Relaxed structures from a DFT study of gaseous 4-CF3C6H4NH2; name: 4-(trifluoromethyl)aniline

They can include metastable forms and fragments. An ion may have rearranged or come apart. Learned potentials proposed many of the starting structures.

The neutral form of the molecule with SMILES Nc1ccc(C(F)(F)F)cc1 (7 C, 3 F, 6 H and 1 N atoms, singlet), relaxed in ωB97X-D3(BJ):
17
pbc="F F F"
N 2.999 -0.078 0.385
C 1.623 -0.037 0.203
C 0.875 1.07 0.639
C -0.508 1.088 0.497
C -1.175 0.004 -0.079
C -2.666 0.035 -0.278
F -3.277 0.884 0.576
F -3.005 0.434 -1.528
F -3.227 -1.181 -0.102
C -0.436 -1.101 -0.517
C 0.946 -1.124 -0.378
H 3.463 0.806 0.517
H 3.512 -0.722 -0.194
H 1.388 1.92 1.099
H -1.076 1.954 0.844
H -0.95 -1.954 -0.968
H 1.514 -1.996 -0.716

The cation of the molecule with SMILES Nc1ccc(C(F)(F)F)cc1 (7 C, 3 F, 6 H and 1 N atoms, charge +1, doublet), relaxed in ωB97X-D3(BJ):
17
pbc="F F F"
N 2.938 -0.054 0.282
C 1.619 -0.033 0.151
C 0.886 1.175 0.429
C -0.477 1.18 0.29
C -1.153 0.003 -0.125
C -2.673 0.057 -0.244
F -3.211 0.233 0.97
F -3.032 1.089 -1.018
F -3.165 -1.067 -0.772
C -0.447 -1.189 -0.402
C 0.92 -1.219 -0.27
H 3.475 -0.891 0.092
H 3.453 0.768 0.576
H 1.425 2.071 0.748
H -1.05 2.088 0.495
H -0.992 -2.08 -0.721
H 1.486 -2.131 -0.48

The neutral form of the molecule with SMILES Nc1ccc([C](F)F)cc1 (7 C, 2 F, 6 H and 1 N atoms, doublet), relaxed in ωB97X-D3(BJ):
16
pbc="F F F"
N 2.836 0.101 -0.157
C 1.447 0.03 -0.092
C 0.65 0.611 -1.097
C -0.733 0.584 -1.013
C -1.378 -0.023 0.091
C -2.803 -0.109 0.151
F -3.563 0.679 -0.615
F -3.419 -0.387 1.304
C -0.574 -0.605 1.099
C 0.808 -0.574 1.008
H 3.339 -0.582 0.387
H 3.23 0.241 -1.073
H 1.132 1.094 -1.952
H -1.334 1.039 -1.803
H -1.051 -1.08 1.96
H 1.414 -1.021 1.802

The cation of the molecule with SMILES Nc1ccc([C](F)F)cc1 (7 C, 2 F, 6 H and 1 N atoms, charge +1, singlet), relaxed in ωB97X-D3(BJ):
16
pbc="F F F"
N -2.736 0.005 -0.355
C -1.423 0.002 -0.182
C -0.716 1.242 -0.009
C 0.632 1.24 0.166
C 1.365 -0.003 0.177
C 2.724 -0.004 0.35
F 3.446 -1.073 0.367
F 3.428 1.063 0.514
C 0.649 -1.244 0.003
C -0.7 -1.241 -0.171
H -3.252 -0.853 -0.48
H -3.262 0.867 -0.367
H -1.274 2.181 -0.019
H 1.168 2.183 0.298
H 1.197 -2.189 0.01
H -1.246 -2.177 -0.303

The anion of the molecule with SMILES Nc1ccc([C](F)F)cc1 (7 C, 2 F, 6 H and 1 N atoms, charge -1, singlet), relaxed in ωB97X-D3(BJ):
16
pbc="F F F"
N 2.857 0.381 -0.001
C 1.439 0.169 -0.013
C 0.642 0.677 -1.045
C -0.742 0.496 -1.042
C -1.4 -0.205 -0.006
C -2.837 -0.524 -0.073
F -3.505 0.579 -0.694
F -3.357 -0.496 1.26
C -0.581 -0.685 1.041
C 0.802 -0.502 1.037
H 3.339 -0.381 0.46
H 3.224 0.466 -0.94
H 1.114 1.23 -1.867
H -1.343 0.898 -1.862
H -1.055 -1.217 1.871
H 1.402 -0.885 1.873

The neutral form of the molecule with SMILES [NH]c1ccc(C(F)(F)F)cc1 (7 C, 3 F, 5 H and 1 N atoms, doublet), relaxed in ωB97X-D3(BJ):
16
pbc="F F F"
N 3.016 1.099 0.116
C 1.771 0.626 0.071
C 0.755 1.454 -0.511
C -0.557 1.023 -0.588
C -0.908 -0.245 -0.096
C -2.343 -0.714 -0.133
F -3.089 -0.012 -1.007
F -2.931 -0.592 1.078
F -2.433 -2.015 -0.48
C 0.065 -1.084 0.483
C 1.377 -0.664 0.566
H 3.63 0.407 0.552
H 1.057 2.434 -0.888
H -1.322 1.662 -1.034
H -0.225 -2.068 0.859
H 2.138 -1.312 1.012

The cation of the molecule with SMILES [NH]c1ccc(C(F)(F)F)cc1 (7 C, 3 F, 5 H and 1 N atoms, charge +1, singlet), relaxed in ωB97X-D3(BJ):
16
pbc="F F F"
N 2.958 1.077 0.108
C 1.762 0.607 0.075
C 0.748 1.458 -0.553
C -0.557 1.038 -0.632
C -0.889 -0.223 -0.096
C -2.346 -0.711 -0.14
F -3.108 0.084 -0.885
F -2.815 -0.729 1.111
F -2.384 -1.948 -0.641
C 0.055 -1.09 0.524
C 1.358 -0.695 0.614
H 3.625 0.439 0.559
H 1.081 2.424 -0.946
H -1.329 1.656 -1.096
H -0.276 -2.055 0.915
H 2.116 -1.332 1.084

The anion of the molecule with SMILES [NH]c1ccc(C(F)(F)F)cc1 (7 C, 3 F, 5 H and 1 N atoms, charge -1, singlet), relaxed in ωB97X-D3(BJ):
16
pbc="F F F"
N 3.051 1.114 0.137
C 1.822 0.646 0.083
C 0.749 1.465 -0.458
C -0.551 1.022 -0.542
C -0.927 -0.276 -0.112
C -2.337 -0.707 -0.139
F -3.048 -0.183 -1.182
F -3.076 -0.352 0.974
F -2.49 -2.061 -0.217
C 0.083 -1.098 0.431
C 1.393 -0.673 0.524
H 3.656 0.399 0.543
H 1.018 2.467 -0.807
H -1.316 1.686 -0.96
H -0.177 -2.103 0.782
H 2.151 -1.346 0.942

The neutral form of the molecule with SMILES FC(F)(F)c1cc[c]cc1 (7 C, 3 F and 4 H atoms, doublet), relaxed in ωB97X-D3(BJ):
14
pbc="F F F"
F -2.653 0.799 -0.194
C -1.923 -0.333 -0.16
F -2.391 -1.081 0.862
F -2.198 -1.015 -1.295
C -0.444 -0.058 -0.021
C 0.074 1.196 -0.359
C 1.453 1.43 -0.26
C 2.228 0.377 0.174
C 1.773 -0.879 0.517
C 0.394 -1.093 0.413
H -0.595 1.992 -0.694
H 1.875 2.406 -0.516
H 2.441 -1.675 0.857
H -0.032 -2.066 0.674

The cation of the molecule with SMILES FC(F)(F)c1cc[c]cc1 (7 C, 3 F and 4 H atoms, charge +1, singlet), relaxed in ωB97X-D3(BJ):
14
pbc="F F F"
F 2.364 -0.195 1.333
C 1.966 -0.194 0.056
F 2.349 -1.343 -0.511
F 2.565 0.82 -0.576
C 0.446 -0.044 -0.011
C -0.356 -1.191 0.009
C -1.779 -1.108 -0.01
C -2.02 0.2 -0.04
C -1.527 1.435 -0.067
C -0.115 1.237 -0.048
H 0.078 -2.196 0.033
H -2.455 -1.967 -0.001
H -2.022 2.409 -0.098
H 0.507 2.139 -0.07

The anion of the molecule with SMILES FC(F)(F)c1cc[c]cc1 (7 C, 3 F and 4 H atoms, charge -1, singlet), relaxed in ωB97X-D3(BJ):
14
pbc="F F F"
F 2.519 0.137 1.177
C 1.959 0.074 -0.071
F 2.445 1.165 -0.726
F 2.535 -1.007 -0.662
C 0.467 0.014 -0.051
C -0.289 1.191 0.046
C -1.684 1.115 0.121
C -2.438 -0.091 0.109
C -1.605 -1.239 0.014
C -0.207 -1.215 -0.063
H 0.222 2.162 0.058
H -2.217 2.078 0.192
H -2.072 -2.238 -0.007
H 0.366 -2.147 -0.137
